Relaxed structures: Fddd RuAl2(111) on P63/mmc BN(0001)

3 cells of RuAl2(111) on 12 of BN(0001), with [2-1-1] along [11-20]; the film is strained by +2.0% and −4.8% in the plane and +1.1% along its normal. The learned potential PET-MAD placed the film on the substrate, for up to three pairs of terminations. DFT then relaxed up to 6 Å on each side of the interface, with the rest of the substrate held and the rest of the film rigid, and the same atoms of each slab alone.

The interface (72 Al, 72 B, 72 N and 36 Ru atoms), relaxed in r2SCAN+rVV10:
252
Lattice="-7.5069 0 0 2.5023 -8.6682 0 0 0 56" pbc="T T F"
N -3.737 -7.946 7.525
N -1.235 -7.946 7.525
N 1.268 -7.946 7.525
B -4.988 -7.223 7.525
B -2.486 -7.223 7.525
B 0.017 -7.223 7.525
N -4.988 -5.779 7.525
N -2.486 -5.779 7.525
N 0.016 -5.779 7.525
B -3.737 -5.056 7.525
B -1.235 -5.056 7.525
B 1.268 -5.056 7.525
N -6.239 -3.611 7.525
N -3.737 -3.611 7.525
N -1.235 -3.611 7.525
B -4.988 -2.889 7.525
B -2.486 -2.889 7.525
B 0.017 -2.889 7.525
N -4.988 -1.444 7.525
N -2.486 -1.444 7.525
N 0.017 -1.444 7.525
B -6.239 -0.722 7.525
B -3.737 -0.722 7.525
B -1.235 -0.722 7.525
B -3.763 -7.955 10.848
B -1.261 -7.955 10.848
B 1.242 -7.955 10.848
N -5.014 -7.233 10.848
N -2.512 -7.233 10.848
N -0.01 -7.233 10.848
B -5.014 -5.788 10.848
B -2.512 -5.788 10.848
B -0.01 -5.788 10.848
N -3.763 -5.066 10.848
N -1.261 -5.066 10.848
N 1.241 -5.066 10.848
B -6.265 -3.621 10.848
B -3.763 -3.621 10.848
B -1.261 -3.621 10.848
N -5.014 -2.898 10.848
N -2.512 -2.898 10.848
N -0.01 -2.898 10.848
B -5.014 -1.454 10.848
B -2.512 -1.454 10.848
B -0.01 -1.454 10.848
N -6.266 -0.732 10.848
N -3.763 -0.732 10.848
N -1.261 -0.732 10.848
N -3.753 -7.946 14.217
N -1.251 -7.946 14.217
N 1.251 -7.946 14.217
B -5.005 -7.223 14.217
B -2.502 -7.223 14.217
B 0 -7.223 14.217
N -5.005 -5.779 14.217
N -2.502 -5.779 14.217
N 0 -5.779 14.217
B -3.753 -5.056 14.217
B -1.251 -5.056 14.217
B 1.251 -5.056 14.217
N -6.256 -3.612 14.217
N -3.753 -3.612 14.217
N -1.251 -3.612 14.217
B -5.005 -2.889 14.217
B -2.502 -2.889 14.217
B 0 -2.889 14.217
N -5.005 -1.445 14.217
N -2.502 -1.445 14.217
N 0 -1.445 14.217
B -6.256 -0.722 14.217
B -3.753 -0.722 14.217
B -1.251 -0.722 14.217
B -3.753 -7.946 17.452
B -1.251 -7.946 17.452
B 1.251 -7.946 17.452
N -5.005 -7.223 17.452
N -2.502 -7.223 17.452
N 0 -7.223 17.452
B -5.005 -5.779 17.452
B -2.502 -5.779 17.452
B 0 -5.779 17.452
N -3.753 -5.056 17.452
N -1.251 -5.056 17.452
N 1.251 -5.056 17.452
B -6.256 -3.612 17.452
B -3.753 -3.612 17.452
B -1.251 -3.612 17.452
N -5.005 -2.889 17.452
N -2.502 -2.889 17.452
N 0 -2.889 17.452
B -5.005 -1.445 17.452
B -2.502 -1.445 17.452
B 0 -1.445 17.452
N -6.256 -0.722 17.452
N -3.753 -0.722 17.452
N -1.251 -0.722 17.452
N -3.739 -7.966 20.706
N -1.237 -7.965 20.705
N 1.265 -7.965 20.706
B -4.99 -7.244 20.71
B -2.488 -7.243 20.709
B 0.014 -7.243 20.708
N -4.99 -5.799 20.712
N -2.488 -5.799 20.711
N 0.014 -5.798 20.714
B -3.739 -5.076 20.715
B -1.237 -5.075 20.714
B 1.266 -5.077 20.712
N -6.24 -3.632 20.714
N -3.739 -3.631 20.716
N -1.236 -3.631 20.714
B -4.99 -2.908 20.712
B -2.488 -2.909 20.712
B 0.016 -2.909 20.715
N -4.989 -1.464 20.708
N -2.487 -1.464 20.708
N 0.016 -1.465 20.709
B -6.24 -0.742 20.708
B -3.738 -0.742 20.709
B -1.235 -0.742 20.707
B -3.739 -8.001 23.933
B -1.232 -8.002 23.941
B 1.269 -8.001 23.94
N -4.988 -7.279 23.912
N -2.486 -7.279 23.94
N 0.019 -7.279 23.949
N -3.736 -0.777 23.915
B -4.982 -5.838 23.972
B -2.488 -5.833 23.963
B 0.013 -5.838 23.975
N -3.736 -5.11 23.966
N -1.236 -5.114 23.976
N 1.268 -5.113 24.013
B -6.24 -3.662 23.998
B -3.738 -3.67 24.009
B -1.229 -3.67 23.998
N -4.986 -2.945 24.003
N -2.485 -2.943 24.041
N 0.017 -2.945 23.956
B -4.984 -1.5 23.966
B -2.486 -1.494 23.972
B 0.016 -1.502 23.966
N -6.239 -0.779 23.965
N -1.232 -0.777 23.953
Al -2.875 -8.233 27.097
Al 1.298 -5.334 27.092
Al -2.053 -2.462 27.094
Al -1.94 -5.335 27.748
Al 1.394 -8.232 27.752
Al -5.274 -2.452 27.752
Ru -4.259 -6.476 28.212
Ru -0.087 -3.583 28.214
Ru -3.423 -0.695 28.212
Ru 0.206 -6.47 29.13
Ru -3.13 -3.583 29.135
Ru -6.467 -0.692 29.136
Al -2.147 -7.419 29.392
Al -5.483 -4.532 29.394
Al -1.315 -1.644 29.392
Al -5.288 -7.555 30.265
Al -1.117 -4.666 30.266
Al -4.453 -1.776 30.266
Al -0.18 -8.503 30.67
Al -3.516 -5.613 30.671
Al 0.655 -2.724 30.671
Al -3.213 -8.51 31.557
Al 0.957 -5.62 31.558
Al -2.378 -2.731 31.558
Ru -1.424 -6.635 31.906
Ru -4.761 -3.745 31.907
Ru -0.591 -0.856 31.907
Ru -4.496 -6.689 32.803
Ru -0.326 -3.8 32.803
Ru -3.662 -0.91 32.803
Al 0.631 -7.71 33.1
Al -2.706 -4.821 33.1
Al -6.042 -1.931 33.1
Al -2.41 -7.734 34.021
Al -5.747 -4.845 34.021
Al -1.576 -1.956 34.021
Al -0.646 -5.809 34.387
Al -3.982 -2.92 34.387
Al -7.319 -0.03 34.387
Al -3.688 -5.836 35.305
Al 0.482 -2.947 35.305
Al -2.854 -0.057 35.305
Ru 1.44 -6.852 35.602
Ru -1.896 -3.963 35.602
Ru -5.233 -1.073 35.602
Ru -1.611 -6.906 36.519
Ru -4.948 -4.016 36.519
Ru -0.777 -1.127 36.519
Al -3.991 -7.927 36.816
Al 0.179 -5.037 36.816
Al -3.157 -2.148 36.816
Al 0.475 -7.951 37.736
Al -2.862 -5.062 37.736
Al -6.198 -2.172 37.736
Al -5.268 -6.026 38.102
Al -1.097 -3.136 38.102
Al -4.434 -0.247 38.102
Al -0.803 -6.053 39.021
Al -4.139 -3.163 39.021
Al 0.031 -0.274 39.021
Ru -3.182 -7.069 39.318
Ru 0.989 -4.18 39.318
Ru -2.348 -1.29 39.318
Ru 1.274 -7.122 40.234
Ru -2.063 -4.233 40.234
Ru -5.399 -1.344 40.234
Al -1.106 -8.144 40.532
Al -4.442 -5.254 40.532
Al -0.272 -2.365 40.532
Al -4.147 -8.168 41.452
Al 0.023 -5.279 41.452
Al -3.313 -2.389 41.452
Al -2.383 -6.243 41.818
Al -5.719 -3.353 41.818
Al -1.548 -0.464 41.818
Al -5.425 -6.27 42.736
Al -1.254 -3.38 42.736
Al -4.591 -0.491 42.736
Ru -0.297 -7.286 43.033
Ru -3.633 -4.396 43.033
Ru -6.969 -1.507 43.033
Ru -3.361 -7.333 43.925
Ru 0.809 -4.444 43.925
Ru -2.527 -1.555 43.925
Al 1.764 -8.348 44.265
Al -1.572 -5.459 44.265
Al -4.909 -2.569 44.265
Al -1.284 -8.371 45.158
Al -4.62 -5.482 45.158
Al -0.45 -2.592 45.158
Al 0.489 -6.442 45.558
Al -2.848 -3.552 45.558
Al -6.184 -0.663 45.558
Al -2.617 -6.53 46.431
Al -5.953 -3.64 46.431
Al -1.783 -0.751 46.431
Ru -4.98 -7.491 46.682
Ru -0.81 -4.601 46.682
Ru -4.146 -1.712 46.682
Ru -0.514 -7.497 47.627
Ru -3.851 -4.607 47.627
Ru 0.32 -1.718 47.627
Al -2.852 -8.61 48.063
Al 1.318 -5.721 48.063
Al -2.018 -2.831 48.063
Al 1.473 -8.625 48.735
Al -1.863 -5.736 48.735
Al -5.2 -2.846 48.735

The strained slab of Fddd RuAl2(111) alone (72 Al and 36 Ru atoms), relaxed in r2SCAN+rVV10:
108
Lattice="-7.5069 0 0 2.5023 -8.6682 0 0 0 35.84" pbc="T T F"
Al -2.878 -8.224 7.078
Al 1.292 -5.335 7.078
Al -2.044 -2.445 7.079
Al 1.408 -8.224 7.758
Al -1.928 -5.335 7.758
Al -5.264 -2.445 7.758
Ru -4.253 -6.464 8.211
Ru -0.082 -3.575 8.211
Ru -3.419 -0.685 8.211
Ru 0.216 -6.464 9.138
Ru -3.12 -3.575 9.139
Ru -6.456 -0.685 9.139
Al -2.143 -7.42 9.391
Al -5.48 -4.531 9.392
Al -1.309 -1.641 9.392
Al -5.272 -7.543 10.269
Al -1.102 -4.653 10.269
Al -4.438 -1.764 10.269
Al -0.165 -8.492 10.671
Al -3.501 -5.602 10.671
Al 0.669 -2.713 10.671
Al -3.2 -8.502 11.561
Al 0.97 -5.612 11.562
Al -2.366 -2.723 11.562
Ru -1.411 -6.626 11.91
Ru -4.747 -3.737 11.91
Ru -0.577 -0.847 11.91
Ru -4.481 -6.68 12.804
Ru -0.31 -3.79 12.804
Ru -3.647 -0.901 12.804
Al 0.646 -7.701 13.101
Al -2.69 -4.811 13.101
Al -6.026 -1.922 13.101
Al -2.395 -7.725 14.022
Al -5.731 -4.836 14.022
Al -1.561 -1.946 14.022
Al -0.63 -5.8 14.388
Al -3.967 -2.91 14.388
Al -7.303 -0.021 14.388
Al -3.673 -5.827 15.306
Al 0.498 -2.937 15.306
Al -2.839 -0.048 15.306
Ru 1.456 -6.843 15.603
Ru -1.881 -3.954 15.603
Ru -5.217 -1.064 15.603
Ru -1.595 -6.896 16.52
Ru -4.932 -4.007 16.52
Ru -0.761 -1.118 16.52
Al -3.976 -7.918 16.817
Al 0.195 -5.028 16.817
Al -3.141 -2.139 16.817
Al 0.491 -7.942 17.738
Al -2.846 -5.053 17.738
Al -6.182 -2.163 17.738
Al -5.252 -6.016 18.103
Al -1.081 -3.127 18.103
Al -4.418 -0.238 18.103
Al -0.788 -6.043 19.022
Al -4.124 -3.154 19.022
Al 0.047 -0.265 19.022
Ru -3.166 -7.06 19.319
Ru 1.004 -4.17 19.319
Ru -2.332 -1.281 19.319
Ru 1.29 -7.113 20.235
Ru -2.047 -4.224 20.235
Ru -5.383 -1.334 20.235
Al -1.09 -8.134 20.533
Al -4.427 -5.245 20.533
Al -0.256 -2.356 20.533
Al -4.131 -8.159 21.453
Al 0.039 -5.269 21.453
Al -3.297 -2.38 21.453
Al -2.367 -6.233 21.819
Al -5.703 -3.344 21.819
Al -1.533 -0.455 21.819
Al -5.409 -6.26 22.737
Al -1.239 -3.371 22.737
Al -4.575 -0.481 22.737
Ru -0.281 -7.276 23.034
Ru -3.617 -4.387 23.034
Ru -6.954 -1.498 23.034
Ru -3.346 -7.324 23.926
Ru 0.825 -4.435 23.926
Ru -2.511 -1.545 23.926
Al 1.78 -8.339 24.266
Al -1.557 -5.449 24.266
Al -4.893 -2.56 24.266
Al -1.268 -8.362 25.159
Al -4.605 -5.473 25.159
Al -0.434 -2.583 25.159
Al 0.504 -6.432 25.559
Al -2.832 -3.543 25.559
Al -6.169 -0.654 25.559
Al -2.601 -6.521 26.432
Al -5.938 -3.631 26.432
Al -1.767 -0.742 26.432
Ru -4.965 -7.482 26.683
Ru -0.794 -4.592 26.683
Ru -4.131 -1.703 26.683
Ru -0.499 -7.487 27.628
Ru -3.835 -4.598 27.628
Ru 0.335 -1.709 27.628
Al -2.837 -8.601 28.064
Al 1.334 -5.711 28.064
Al -2.003 -2.822 28.064
Al 1.489 -8.616 28.736
Al -1.848 -5.726 28.736
Al -5.184 -2.837 28.736
